Relaxed surfaces of Mn3Se3O10 (C2/m)

Miller indices refer to the conventional cell with roughly a = 15.6 Å, b = 6.7 Å, c = 9.7 Å, beta = 119.3°. A slab's termination, or an adsorbate's site, needn't be the most stable one. Unless it was free, the lattice is the bulk crystal's, which may come from another functional.

A (100) slab (12 Mn, 40 O and 12 Se atoms, net moment 13.3 μB), relaxed in r2SCAN:
64
Lattice="6.6766 0 0 0 9.7087 0 0 0 27.5301" pbc="T T F"
O 0 1.263 7.221
Se 0 2.98 7.411
Se 3.338 0.793 8.432
O 1.349 3.184 8.41
O 5.328 3.184 8.41
Mn 0 0.024 8.634
O 2.015 9.442 8.747
O 4.661 9.442 8.747
Se 3.338 5.419 8.811
O 1.993 6.435 8.977
O 4.683 6.435 8.977
O 0 8.083 9.543
O 3.338 1.696 9.884
Mn 1.664 7.759 10.318
Mn 5.013 7.759 10.318
O 0 1.284 10.41
Mn 1.683 2.928 10.39
Mn 4.994 2.928 10.39
O 3.338 4.559 10.354
O 0 4.11 10.858
O 3.338 7.487 11.087
O 1.342 9.073 11.704
O 5.334 9.073 11.704
Se 0 0.372 11.92
O 1.308 6.127 11.912
O 5.369 6.127 11.912
Mn 3.338 5.942 12.154
Se 0 5.078 12.266
O 2.001 2.671 12.383
O 4.676 2.671 12.383
Se 3.338 2.864 13.396
O 3.338 4.625 13.552
O 3.338 7.159 13.978
Se 3.338 8.92 14.134
O 2.001 9.114 15.147
O 4.676 9.114 15.147
Se 0 6.707 15.265
Mn 3.338 5.842 15.376
Se 0 1.704 15.61
O 1.308 5.658 15.618
O 5.369 5.658 15.618
O 1.342 2.711 15.826
O 5.334 2.711 15.826
O 3.338 4.298 16.443
O 0 7.675 16.672
O 0 0.792 17.121
Mn 1.683 8.856 17.14
Mn 4.994 8.856 17.14
Mn 1.664 4.025 17.212
Mn 5.013 4.025 17.212
O 3.338 7.226 17.177
O 3.338 0.379 17.646
O 0 3.702 17.987
O 1.993 5.349 18.553
O 4.683 5.349 18.553
Se 3.338 6.366 18.719
O 2.015 2.342 18.783
O 4.661 2.342 18.783
Mn 0 2.052 18.896
Se 3.338 1.283 19.098
O 1.349 8.601 19.12
O 5.328 8.601 19.12
Se 0 8.805 20.119
O 0 0.813 20.309
